Relaxed point defects in Se5Ge2Sb2 (P21/m)

Each is one defect in a periodic cell, named by the atoms that it adds and removes. Nearby atoms may have rearranged, and its site needn't be the most stable one. Unless it was free, the lattice is the bulk crystal's, which may come from another functional.

Se in place of one Sb atom (Ge16Sb15Se41, charge +1), relaxed in r2SCAN+rVV10:
72
Lattice="6.8846 -7.9595 0.0202 6.8846 7.9595 0.0202 0.02 0 16.6427" pbc="T T T"
Se 5.157 -4.985 0.09
Se 5.143 -0.999 0.097
Se 12.065 -0.968 0.052
Se 5.172 2.988 0.082
Sb 7.425 -4.971 1.689
Sb 7.456 -0.989 1.695
Sb 7.442 2.979 1.691
Sb 7.448 6.97 1.727
Ge 4.044 -2.917 2.049
Ge 4.071 0.972 2.006
Ge 10.971 -2.983 2.064
Ge 10.998 1.043 2.091
Se 6.308 -6.946 3.413
Se 6.213 -2.943 3.444
Se 6.256 0.995 3.392
Se 3.022 3.075 3.394
Se 6.264 4.969 3.405
Se 2.934 -0.959 3.473
Se 9.851 -1.007 3.47
Se 9.874 2.967 3.528
Ge 5.104 -5.03 5.418
Ge 5.138 -1.084 5.383
Ge 5.174 3.054 5.439
Sb 8.69 -2.954 5.466
Sb 8.663 0.96 5.51
Ge 12.134 -1.028 5.649
Se 1.921 1.225 5.725
Sb 8.564 5.014 5.671
Se 4.011 1.11 6.829
Se 4.065 -2.99 6.871
Se 10.931 -2.994 6.906
Se 10.941 0.987 6.927
Se 7.577 -5.053 6.952
Se 7.427 -1.04 6.951
Se 7.405 2.895 6.984
Se 7.284 6.699 7.243
Se 6.292 0.971 9.627
Se 6.311 4.936 9.61
Se 6.342 -6.949 9.677
Se 6.347 -3.011 9.652
Se 2.813 -0.999 9.769
Se 9.709 -0.995 9.775
Se 2.817 2.977 9.787
Se 9.715 2.987 9.774
Sb 5.124 -4.979 11.13
Sb 5.118 -1.008 11.102
Sb 12.003 -0.999 11.127
Sb 5.112 2.951 11.1
Ge 8.61 -2.979 11.211
Ge 1.722 0.989 11.188
Ge 8.613 0.996 11.167
Ge 8.606 4.959 11.163
Se 3.925 -2.982 13.192
Se 10.832 -2.983 13.199
Se 3.954 0.985 13.2
Se 10.827 0.982 13.181
Se 7.547 -4.953 13.268
Se 7.537 -1.003 13.277
Se 7.531 2.971 13.294
Se 7.535 6.978 13.288
Ge 2.836 -1.005 14.622
Ge 9.723 -1.01 14.641
Ge 2.839 2.999 14.616
Ge 9.708 2.979 14.642
Sb 6.334 -6.967 14.973
Sb 6.357 -2.985 14.974
Sb 6.357 0.996 14.973
Sb 6.351 5.001 14.981
Se 8.644 -2.98 16.583
Se 1.741 1.017 16.603
Se 8.638 0.988 16.615
Se 8.643 4.986 16.594

Se in place of one Ge atom (Ge15Sb16Se41, charge +2), loosely relaxed in r2SCAN+rVV10:
72
Lattice="6.8846 -7.9595 0.0202 6.8846 7.9595 0.0202 0.02 0 16.6427" pbc="T T T"
Se 5.195 -4.986 0.099
Se 12.038 -1.004 0.135
Se 5.161 2.949 0.076
Sb 7.515 -1.062 1.616
Sb 7.424 3.032 1.622
Sb 7.405 6.976 1.65
Sb 7.442 -4.995 1.733
Ge 4.113 -3.105 1.977
Ge 10.947 1.028 2.014
Ge 10.948 -2.943 2.059
Se 4.174 0.744 2.264
Se 6.241 -6.943 3.405
Se 6.278 -2.983 3.362
Se 3.026 -1.068 3.448
Se 9.818 -0.956 3.449
Se 6.27 0.909 3.412
Se 6.251 4.966 3.395
Se 9.861 3.018 3.457
Se 2.842 3.191 3.716
Ge 5.142 -4.943 5.425
Sb 8.684 -2.988 5.479
Ge 12.045 -0.992 5.463
Sb 1.77 1.016 5.525
Ge 5.11 3.016 5.493
Sb 8.601 1.039 5.623
Sb 8.664 5.023 5.623
Ge 5.184 -0.891 5.654
Se 4.091 -2.957 6.932
Se 10.971 -2.977 6.885
Se 10.938 1.008 6.87
Se 7.454 -4.987 6.951
Se 4.018 1.064 6.972
Se 7.462 3.088 7.033
Se 7.407 6.991 7.03
Se 7.365 -0.783 7.115
Se 6.335 -6.991 9.669
Se 6.359 -3.026 9.651
Se 2.84 -1.034 9.736
Se 6.312 1.036 9.671
Se 6.318 4.988 9.686
Se 9.68 -0.997 9.788
Se 2.804 2.994 9.761
Se 9.725 2.966 9.769
Sb 5.124 -4.99 11.116
Sb 5.108 -1.013 11.114
Sb 11.98 -0.996 11.147
Sb 5.103 3.004 11.12
Ge 8.583 -3 11.164
Ge 1.721 0.983 11.155
Ge 8.62 1.003 11.166
Ge 8.632 4.964 11.161
Se 7.589 -5.061 13.23
Se 3.979 -2.981 13.176
Se 3.964 0.936 13.183
Se 10.831 1 13.238
Se 10.834 -3.005 13.253
Se 7.555 -1.017 13.28
Se 7.532 2.986 13.289
Se 7.534 6.927 13.28
Ge 2.856 -1.011 14.61
Ge 2.849 2.951 14.62
Ge 9.722 2.962 14.64
Ge 9.715 -0.991 14.673
Sb 6.394 -6.994 14.94
Sb 6.362 -2.982 14.919
Sb 6.315 4.927 14.932
Sb 6.343 0.964 14.955
Se 8.676 -3.015 16.579
Se 5.252 -1.099 16.59
Se 1.76 0.959 16.578
Se 8.663 0.99 16.576
Se 8.61 4.946 16.639

Sb in place of one Se atom (Ge16Sb17Se39, charge -1), relaxed in r2SCAN+rVV10:
72
Lattice="6.8846 -7.9595 0.0202 6.8846 7.9595 0.0202 0.02 0 16.6427" pbc="T T T"
Se 5.142 -4.984 0.086
Se 5.14 -0.993 0.093
Se 12.029 -0.99 0.107
Se 5.139 2.979 0.094
Sb 7.443 -4.976 1.718
Sb 7.437 -0.985 1.725
Sb 7.436 2.971 1.725
Sb 7.441 6.964 1.72
Ge 4.06 -2.987 1.984
Ge 10.944 -2.986 2.002
Ge 4.047 0.993 1.974
Ge 10.942 0.992 1.994
Se 6.237 -6.967 3.407
Se 6.232 -2.993 3.405
Se 6.23 0.992 3.398
Se 6.232 4.979 3.404
Se 2.956 -0.997 3.451
Se 9.836 -0.993 3.472
Se 2.956 2.982 3.45
Se 9.837 2.978 3.473
Ge 5.158 -4.968 5.457
Sb 8.663 -3.018 5.491
Ge 5.161 -0.984 5.501
Ge 12.042 -1.006 5.478
Sb 1.739 0.992 5.474
Sb 8.651 0.992 5.544
Ge 5.162 2.97 5.503
Sb 8.662 5.002 5.491
Se 4.054 -2.976 6.867
Se 10.938 -2.999 6.887
Se 4.037 0.993 6.907
Se 10.943 0.993 6.892
Se 7.434 -4.985 6.963
Se 7.453 -1.021 7.013
Se 7.452 3.007 7.013
Se 7.433 6.971 6.963
Sb 6.434 0.994 9.33
Se 6.349 -6.966 9.725
Se 6.365 -3.035 9.681
Se 6.365 5.022 9.68
Se 2.808 -1.007 9.789
Se 9.776 -1.014 9.811
Se 2.808 2.994 9.79
Se 9.776 3.002 9.809
Sb 5.178 -0.982 11.038
Sb 5.178 2.97 11.037
Ge 8.632 0.994 11.104
Sb 5.155 -4.97 11.189
Ge 8.633 -2.989 11.219
Sb 12.04 -1.002 11.211
Ge 1.752 0.994 11.199
Ge 8.631 4.976 11.216
Se 3.962 0.994 13.239
Se 7.559 -4.971 13.309
Se 3.931 -3.009 13.27
Se 10.814 -2.964 13.289
Se 7.546 -0.993 13.303
Se 10.854 0.993 13.268
Se 7.547 2.98 13.303
Se 7.56 6.958 13.31
Ge 2.861 -0.987 14.693
Ge 9.738 -1.008 14.712
Ge 2.86 2.977 14.693
Ge 9.738 2.996 14.715
Sb 6.356 0.994 14.946
Sb 6.308 -6.966 14.964
Sb 6.349 -2.972 14.957
Sb 6.35 4.957 14.956
Se 8.638 -2.978 16.633
Se 1.761 0.994 16.629
Se 8.635 4.965 16.632
Se 8.637 0.993 16.659

Ge in place of one Se atom (Ge17Sb16Se39, charge -2), relaxed in r2SCAN+rVV10:
72
Lattice="6.8846 -7.9595 0.0202 6.8846 7.9595 0.0202 0.02 0 16.6427" pbc="T T T"
Se 5.136 -4.961 0.066
Se 5.15 -1.001 0.08
Se 12.022 -1.005 0.087
Se 5.148 2.992 0.08
Sb 7.544 -5.072 1.568
Sb 7.546 7.056 1.567
Sb 7.424 -1.015 1.772
Sb 7.424 3.001 1.776
Ge 3.981 0.991 1.888
Ge 4.091 -2.974 2.012
Ge 10.976 -3 2.034
Ge 10.969 0.993 2
Se 6.238 -6.965 3.343
Se 6.196 -2.92 3.445
Se 2.931 -0.964 3.422
Se 6.254 0.997 3.41
Se 2.93 2.955 3.423
Se 6.197 4.911 3.446
Se 9.835 -0.996 3.473
Se 9.836 2.989 3.474
Ge 5.152 -1.008 5.398
Ge 5.15 2.998 5.398
Ge 5.159 -4.977 5.454
Sb 8.621 -2.988 5.518
Ge 12.044 -0.994 5.474
Sb 1.768 0.995 5.487
Sb 8.629 0.994 5.486
Sb 8.62 4.976 5.519
Se 4.04 -2.993 6.841
Se 4.016 0.995 6.841
Se 10.925 -2.974 6.861
Se 10.941 0.996 6.868
Se 7.417 -4.961 6.993
Se 7.423 -0.993 6.97
Se 7.423 2.985 6.969
Se 7.417 6.953 6.994
Se 6.346 -6.962 9.7
Se 6.338 -2.969 9.711
Se 6.292 0.996 9.677
Se 6.337 4.961 9.714
Se 2.826 -1.002 9.793
Se 9.74 -0.992 9.826
Se 2.825 2.995 9.792
Se 9.741 2.984 9.825
Sb 5.13 -4.967 11.208
Ge 8.63 -2.978 11.222
Sb 5.128 -0.984 11.158
Sb 12.013 -1.005 11.232
Ge 1.71 0.997 11.185
Sb 5.127 2.973 11.16
Ge 8.631 4.969 11.222
Ge 8.651 0.995 11.262
Se 3.963 -3.009 13.207
Se 10.849 -2.957 13.224
Se 3.939 0.995 13.246
Se 10.774 0.997 13.154
Se 7.567 -4.982 13.307
Se 7.534 -0.995 13.281
Se 7.534 2.986 13.282
Se 7.567 6.973 13.307
Ge 9.752 -0.97 14.665
Ge 9.755 2.954 14.668
Ge 2.832 -0.919 14.775
Ge 2.831 2.896 14.778
Sb 6.356 -3.014 14.946
Sb 6.357 4.999 14.947
Sb 6.367 0.992 14.987
Sb 6.482 -6.965 15.085
Se 8.649 -2.979 16.587
Ge 1.914 0.995 16.593
Se 8.625 0.997 16.608
Se 8.65 4.972 16.584

Ge in place of one Sb atom (Ge17Sb15Se40, charge -1), relaxed in r2SCAN+rVV10:
72
Lattice="6.8846 -7.9595 0.0202 6.8846 7.9595 0.0202 0.02 0 16.6427" pbc="T T T"
Se 5.148 -4.975 0.074
Se 5.152 -0.972 0.053
Se 12.033 -0.994 0.095
Se 5.154 2.968 0.054
Sb 7.419 -4.974 1.719
Sb 7.432 -0.977 1.669
Sb 7.433 2.959 1.669
Sb 7.418 6.954 1.717
Ge 4.067 -2.961 1.934
Ge 10.951 -3.018 1.954
Ge 4.059 0.987 1.959
Ge 10.905 0.993 1.97
Se 6.23 -6.964 3.387
Se 6.233 -2.98 3.379
Se 2.954 -0.99 3.428
Se 9.826 -0.995 3.45
Se 6.231 0.995 3.379
Se 2.953 2.98 3.43
Se 6.231 4.971 3.379
Se 9.83 2.988 3.451
Ge 5.152 -4.977 5.45
Sb 8.646 -2.983 5.504
Ge 5.156 -0.998 5.46
Ge 12.038 -0.996 5.472
Sb 1.756 0.996 5.489
Sb 8.657 0.994 5.482
Ge 5.155 2.987 5.459
Sb 8.642 4.968 5.508
Se 4.046 -2.984 6.862
Se 10.933 -2.985 6.883
Se 4.052 0.996 6.859
Se 10.932 0.996 6.878
Se 7.44 -4.974 6.977
Se 7.442 -0.995 6.969
Se 7.44 2.986 6.97
Se 7.439 6.966 6.979
Se 6.36 -6.964 9.709
Se 6.351 -2.99 9.701
Se 6.352 0.994 9.707
Se 6.352 4.978 9.702
Se 2.852 -0.999 9.821
Se 9.736 -0.992 9.826
Se 2.854 2.987 9.82
Se 9.735 2.982 9.828
Sb 5.149 -4.981 11.169
Ge 8.628 -2.98 11.234
Sb 5.142 -1.001 11.183
Sb 12.036 -0.993 11.187
Ge 1.764 0.993 11.24
Ge 8.625 0.994 11.227
Sb 5.144 2.98 11.182
Ge 8.626 4.966 11.238
Se 3.95 -2.982 13.23
Se 10.834 -2.987 13.247
Se 10.831 0.993 13.247
Se 7.56 -4.973 13.299
Se 7.527 -0.948 13.339
Se 4.01 0.995 13.254
Se 7.528 2.935 13.337
Se 7.561 6.965 13.299
Ge 2.872 -0.978 14.68
Ge 9.7 -0.986 14.71
Ge 2.873 2.957 14.677
Ge 9.698 2.958 14.711
Sb 6.354 -6.969 14.96
Sb 6.348 -2.939 14.969
Ge 6.373 0.991 14.954
Sb 6.349 4.923 14.968
Se 8.643 -2.978 16.614
Se 1.753 0.995 16.589
Se 8.625 0.997 16.604
Se 8.643 4.97 16.611

Sb in place of one Ge atom (Ge31Sb33Se80, charge +1), relaxed in r2SCAN+rVV10:
144
Lattice="13.7692 -7.9595 0.0405 13.7692 7.9595 0.0405 0.02 0 16.6427" pbc="T T T"
Se 12.025 -4.974 0.08
Se 18.912 -4.976 0.103
Se 5.142 -0.993 0.063
Se 12.023 -0.992 0.069
Se 18.909 -0.996 0.101
Se 25.795 -0.995 0.121
Se 12.024 2.983 0.07
Se 18.909 2.986 0.101
Sb 14.325 -4.979 1.743
Sb 7.435 -1.005 1.729
Sb 14.335 -0.995 1.743
Sb 7.435 2.994 1.729
Sb 14.335 2.982 1.744
Sb 14.325 6.966 1.743
Sb 21.207 -0.992 1.753
Sb 21.207 2.981 1.753
Ge 10.936 -2.99 2.01
Ge 17.822 -2.986 2.024
Ge 4.052 0.994 1.986
Ge 10.938 0.994 2.027
Ge 17.826 0.994 2.019
Ge 24.704 0.994 2.05
Ge 10.936 4.977 2.01
Ge 17.822 4.974 2.024
Se 13.126 -6.964 3.404
Se 9.825 -4.973 3.419
Se 16.71 -4.974 3.439
Se 6.242 -2.982 3.381
Se 13.127 -2.981 3.401
Se 20.01 -2.986 3.421
Se 2.94 -0.995 3.399
Se 9.827 -0.992 3.417
Se 16.708 -0.993 3.434
Se 6.242 0.995 3.385
Se 13.13 0.995 3.398
Se 20.009 0.995 3.422
Se 9.826 2.984 3.417
Se 16.708 2.984 3.435
Se 13.127 4.972 3.401
Se 23.594 -0.995 3.46
Ge 12.03 -4.978 5.475
Ge 18.914 -4.981 5.493
Sb 8.65 -2.992 5.516
Sb 15.533 -2.992 5.529
Ge 5.145 -0.998 5.453
Ge 12.03 -1.002 5.48
Ge 18.915 -0.998 5.499
Ge 25.799 -1.001 5.516
Sb 1.767 0.989 5.489
Sb 8.648 0.988 5.515
Sb 15.534 0.988 5.536
Ge 12.031 2.982 5.48
Ge 18.914 2.977 5.5
Sb 8.651 4.967 5.515
Sb 15.533 4.969 5.53
Sb 22.418 0.988 5.55
Se 4.063 0.991 6.843
Se 14.295 -4.973 6.939
Se 10.946 -2.989 6.867
Se 17.83 -2.989 6.885
Se 7.41 -0.995 6.92
Se 14.295 -0.996 6.941
Se 10.947 0.99 6.864
Se 17.832 0.99 6.888
Se 24.714 0.99 6.904
Se 7.41 2.983 6.92
Se 14.295 2.984 6.941
Se 10.946 4.969 6.867
Se 17.83 4.969 6.885
Se 14.296 6.963 6.94
Se 21.178 -0.996 6.96
Se 21.178 2.985 6.961
Se 13.188 -6.964 9.757
Se 16.655 -4.92 9.84
Se 6.386 -2.984 9.774
Se 13.254 -2.972 9.81
Se 20.154 -2.984 9.815
Se 2.887 -1.039 9.796
Se 9.728 -0.986 9.849
Se 6.402 0.996 9.787
Se 13.261 0.997 9.792
Se 20.142 0.996 9.818
Se 9.727 2.99 9.848
Se 13.253 4.964 9.808
Se 9.715 -4.961 9.852
Se 16.608 -0.98 9.869
Se 23.483 -0.995 9.892
Se 16.608 2.983 9.869
Sb 18.966 -4.958 11.248
Sb 11.983 -4.935 11.228
Ge 8.647 -2.97 11.247
Sb 5.198 -1.001 11.204
Sb 12.019 -0.979 11.209
Sb 18.905 -0.983 11.233
Sb 1.759 1.001 11.23
Ge 8.663 1.002 11.249
Sb 12.017 2.984 11.208
Sb 18.905 2.984 11.232
Ge 8.645 4.975 11.247
Ge 15.517 -2.927 11.281
Sb 25.751 -1.02 11.268
Ge 15.519 1.002 11.265
Ge 22.402 1.002 11.289
Ge 15.517 4.932 11.278
Se 14.424 -4.96 13.321
Se 10.844 -2.987 13.289
Se 17.733 -2.983 13.311
Se 7.544 -0.993 13.308
Se 14.434 -0.999 13.326
Se 21.312 -0.992 13.345
Se 3.969 0.996 13.255
Se 10.844 0.994 13.303
Se 17.734 0.996 13.304
Se 24.609 0.995 13.332
Se 7.545 2.985 13.31
Se 14.434 2.991 13.325
Se 21.311 2.984 13.345
Se 10.844 4.978 13.289
Se 17.732 4.973 13.311
Se 14.424 6.954 13.32
Ge 9.725 -4.976 14.71
Ge 16.616 -4.962 14.734
Ge 2.845 -1.007 14.694
Ge 9.733 -0.991 14.709
Ge 16.624 -0.993 14.728
Ge 9.733 2.986 14.71
Ge 16.623 2.985 14.727
Ge 23.495 -0.99 14.75
Sb 13.223 -6.964 15.011
Sb 6.349 -2.987 14.981
Sb 13.217 -2.961 15.028
Sb 20.119 -2.979 15.021
Sb 6.372 0.997 15.012
Sb 13.239 0.997 14.992
Sb 20.117 0.997 15.012
Sb 13.217 4.953 15.028
Se 8.644 -2.984 16.629
Se 15.528 -2.985 16.641
Se 1.758 0.997 16.605
Se 8.645 0.997 16.613
Se 15.53 0.997 16.647
Se 8.646 4.976 16.629
Se 15.529 4.979 16.641
Se 22.414 0.996 16.666
